Relaxed structures: I4/mcm Zr2Ni(101) on Fm-3m Cu(110)

3 cells of Zr2Ni(101) on 9 of Cu(110), with [10-1] along [3-3-2]; the film is strained by +2.4% and −1.5% in the plane and −0.4% along its normal. The learned potential PET-MAD placed the film on the substrate, for up to three pairs of terminations. DFT then relaxed up to 6 Å on each side of the interface, with the rest of the substrate held and the rest of the film rigid, and the same atoms of each slab alone.

The interface (90 Cu, 18 Ni and 36 Zr atoms), relaxed in r2SCAN+rVV10:
144
Lattice="7.5718 3.5694 0 -7.5718 7.1388 0 0 0 38.4" pbc="T T F"
Cu -1.258 1.783 7.536
Cu 1.266 1.783 7.536
Cu -3.782 5.352 7.536
Cu -1.258 5.352 7.536
Cu 1.265 5.352 7.536
Cu 3.789 5.352 7.536
Cu -3.782 8.921 7.536
Cu -1.258 8.921 7.536
Cu 1.265 8.921 7.536
Cu -2.52 3.568 8.671
Cu 0.004 3.568 8.671
Cu 2.528 3.568 8.671
Cu 5.052 3.568 8.671
Cu -7.568 7.137 8.671
Cu -5.044 7.137 8.671
Cu -2.52 7.137 8.671
Cu 0.004 7.137 8.671
Cu 2.528 7.137 8.671
Cu -1.257 1.785 9.968
Cu 1.267 1.785 9.968
Cu -3.781 5.354 9.968
Cu -1.257 5.354 9.968
Cu 1.267 5.354 9.968
Cu 3.791 5.354 9.968
Cu -3.781 8.924 9.968
Cu -1.257 8.924 9.968
Cu 1.267 8.924 9.968
Cu 0.001 0 11.203
Cu -2.523 3.569 11.203
Cu 0.001 3.569 11.203
Cu 2.525 3.569 11.203
Cu 5.049 3.569 11.203
Cu -5.047 7.139 11.203
Cu -2.523 7.139 11.203
Cu 0.001 7.139 11.203
Cu 2.525 7.139 11.203
Cu -1.262 1.785 12.442
Cu 1.262 1.785 12.442
Cu 3.786 1.785 12.442
Cu -3.786 5.354 12.442
Cu -1.262 5.354 12.442
Cu 1.262 5.354 12.442
Cu 3.786 5.354 12.442
Cu -1.262 8.924 12.442
Cu 1.262 8.924 12.442
Cu -2.531 3.558 13.682
Cu -0.007 3.559 13.7
Cu 2.519 3.563 13.711
Cu 5.045 3.561 13.731
Cu 7.562 3.569 13.71
Cu 2.52 7.135 13.705
Cu -5.052 7.158 13.711
Cu -2.524 7.16 13.695
Cu 0.008 7.155 13.717
Cu -3.803 5.374 14.914
Cu -1.257 5.364 14.896
Cu -1.282 1.786 14.991
Cu 1.25 1.78 14.957
Cu 3.78 1.791 14.993
Cu 1.26 5.337 14.975
Cu 3.783 5.33 14.965
Cu -1.268 8.925 14.998
Cu 1.264 8.96 14.975
Cu -2.532 3.605 16.143
Cu 2.54 3.527 16.239
Cu 0.034 3.551 16.199
Cu 7.506 3.599 16.227
Cu -2.566 7.114 16.182
Cu 2.506 7.13 16.182
Cu 0.039 7.174 16.228
Cu 5.05 3.559 16.305
Cu -5.107 7.201 16.261
Cu -4.027 5.372 17.344
Cu -1.134 5.394 17.283
Cu 1.216 1.758 17.538
Cu 1.357 5.421 17.515
Cu 3.806 5.424 17.478
Cu 1.13 8.987 17.493
Cu -1.298 1.906 17.643
Cu -1.318 8.711 17.587
Cu -3.766 8.841 17.621
Cu -2.568 3.898 18.537
Cu -2.576 6.606 18.59
Cu -0.17 10.586 18.644
Cu 2.501 3.548 18.688
Cu -0.01 3.807 18.653
Cu 2.343 7.36 18.718
Cu 4.971 3.592 18.775
Cu -5.022 7.32 19.085
Cu 0.04 6.658 19.23
Zr 3.749 5.891 20.22
Zr 0.564 1.814 20.266
Ni -3.883 5.358 20.255
Zr -1.95 8.228 20.266
Ni 1.311 4.577 20.572
Zr 1.068 9.123 20.65
Ni 6.253 3.577 20.811
Zr -1.452 4.564 20.89
Zr 3.542 3.116 21.158
Zr -4.602 7.523 22.117
Zr 0.486 6.564 22.152
Zr 5.592 5.407 22.502
Ni -2.206 6.455 22.535
Ni 0.37 0.463 22.604
Ni 2.827 5.232 22.605
Zr -4.103 4.313 22.79
Zr 0.936 3.214 22.963
Zr -1.535 9.106 22.992
Zr 1.203 9.145 24.204
Zr -1.383 4.49 24.298
Zr 3.644 3.208 24.364
Ni 1.855 1.13 24.571
Ni -0.707 7.111 24.592
Ni 4.306 5.933 24.674
Zr 1.62 5.809 24.961
Zr -3.424 6.969 24.96
Zr -0.841 1.008 25.071
Zr 0.957 3.135 26.29
Zr -4.09 4.325 26.29
Zr -1.566 9.084 26.29
Ni 3.305 1.827 26.643
Ni -1.743 3.016 26.643
Ni 0.781 7.775 26.643
Zr 3.97 4.536 27
Zr -1.078 5.726 27
Zr -6.126 6.916 27
Zr -0.903 0.996 28.375
Zr 1.621 5.755 28.375
Zr -3.426 6.945 28.375
Ni 4.741 2.498 28.697
Ni -0.307 3.687 28.697
Ni 2.217 8.447 28.697
Zr 2.086 2.382 29.033
Zr -2.962 3.572 29.033
Zr -0.438 8.331 29.033
Zr 3.987 4.534 30.308
Zr -1.06 5.724 30.308
Zr -6.108 6.914 30.308
Ni 6.317 3.285 30.599
Ni 1.269 4.475 30.599
Ni -3.779 5.665 30.599
Zr -0.535 2.489 30.911
Zr 1.989 7.248 30.911
Zr -3.059 8.438 30.911

The strained slab of I4/mcm Zr2Ni(101) alone (18 Ni and 36 Zr atoms), relaxed in r2SCAN+rVV10:
54
Lattice="7.5718 3.5694 0 -7.5718 7.1388 0 0 0 24" pbc="T T F"
Zr 0.475 1.699 6.672
Zr 2.999 6.458 6.673
Zr -2.049 7.649 6.671
Ni 6.313 3.313 7.026
Ni 1.264 4.503 7.024
Ni -3.783 5.694 7.026
Zr 3.583 3.253 7.302
Zr -1.465 4.443 7.302
Zr 1.06 9.201 7.303
Zr 5.495 5.396 8.611
Zr 0.447 6.585 8.613
Zr -4.601 7.776 8.612
Ni 0.321 0.512 8.915
Ni 2.845 5.271 8.915
Ni -2.203 6.462 8.914
Zr 0.957 3.2 9.241
Zr -4.091 4.389 9.242
Zr -1.567 9.148 9.242
Zr 3.653 3.262 10.642
Zr -1.396 4.452 10.642
Zr 1.129 9.211 10.642
Ni 1.787 1.187 10.986
Ni 4.311 5.946 10.986
Ni -0.737 7.136 10.986
Zr -0.91 1.055 11.351
Zr 1.614 5.814 11.352
Zr -3.433 7.005 11.35
Zr 0.929 3.163 12.652
Zr -4.119 4.353 12.652
Zr -1.595 9.112 12.652
Ni 3.276 1.854 13.005
Ni -1.772 3.044 13.005
Ni 0.752 7.803 13.005
Zr 3.941 4.564 13.362
Zr -1.107 5.754 13.362
Zr -6.155 6.944 13.362
Zr -0.931 1.024 14.737
Zr 1.593 5.783 14.737
Zr -3.455 6.973 14.737
Ni 4.712 2.525 15.058
Ni -0.336 3.715 15.058
Ni 2.188 8.474 15.058
Zr 2.057 2.41 15.394
Zr -2.991 3.599 15.394
Zr -0.467 8.359 15.394
Zr 3.959 4.562 16.67
Zr -1.089 5.752 16.67
Zr -6.137 6.941 16.67
Ni 6.288 3.313 16.96
Ni 1.24 4.503 16.96
Ni -3.808 5.693 16.96
Zr -0.564 2.517 17.273
Zr 1.96 7.276 17.273
Zr -3.088 8.466 17.273
